Relaxed point defects in InSb2Te4 (R-3m)

Each is one defect in a periodic cell, named by the atoms that it adds and removes. Nearby atoms may have rearranged, and its site needn't be the most stable one. Unless it was free, the lattice is the bulk crystal's, which may come from another functional.

One In vacancy (In6Sb14Te28), relaxed in r2SCAN+rVV10:
48
Lattice="10.7266 3.7158 0 8.5813 -7.4316 0 15.0173 -16.1018 -13.9367" pbc="T T T"
In 21.482 -19.853 -13.924
In 19.253 -16.108 -13.927
In 23.626 -16.05 -13.929
Te 19.301 -18.59 -12.179
Te 23.594 -18.586 -12.179
Te 27.89 -18.586 -12.18
Te 17.123 -14.885 -12.157
Te 21.457 -14.873 -12.175
Te 25.762 -14.838 -12.162
Te 23.624 -11.164 -12.153
Sb 19.17 -13.672 -10.259
Sb 17.21 -9.775 -10.251
Sb 21.564 -10.02 -10.248
Sb 21.46 -17.345 -10.131
Sb 27.903 -13.661 -10.101
Sb 15.055 -13.604 -10.1
Sb 23.568 -13.623 -10.115
Te 19.306 -16.12 -8.464
Te 12.886 -12.392 -8.458
Te 17.189 -12.386 -8.496
Te 21.445 -12.412 -8.504
Te 15.003 -8.669 -8.469
Te 19.295 -8.688 -8.487
Te 25.741 -12.393 -8.448
Te 19.322 -11.148 -5.468
Te 8.584 -7.425 -5.489
Te 21.439 -7.426 -5.479
Te 15.019 -3.697 -5.473
Te 15.031 -11.13 -5.45
Te 12.881 -7.405 -5.433
Te 17.136 -7.432 -5.441
Sb 6.422 -6.157 -3.836
Sb 10.757 -6.194 -3.822
Sb 19.271 -6.213 -3.836
Sb 12.865 -2.473 -3.805
Sb 17.115 -10.042 -3.686
Sb 12.761 -9.797 -3.689
Sb 15.155 -6.146 -3.678
Te 10.701 -8.654 -1.784
Te 8.563 -4.98 -1.774
Te 12.868 -4.945 -1.761
Te 17.203 -4.932 -1.779
Te 6.435 -1.232 -1.757
Te 10.731 -1.232 -1.758
Te 15.024 -1.228 -1.758
In 10.7 -3.768 -0.008
In 15.072 -3.71 -0.01
In 12.844 0.036 -0.013
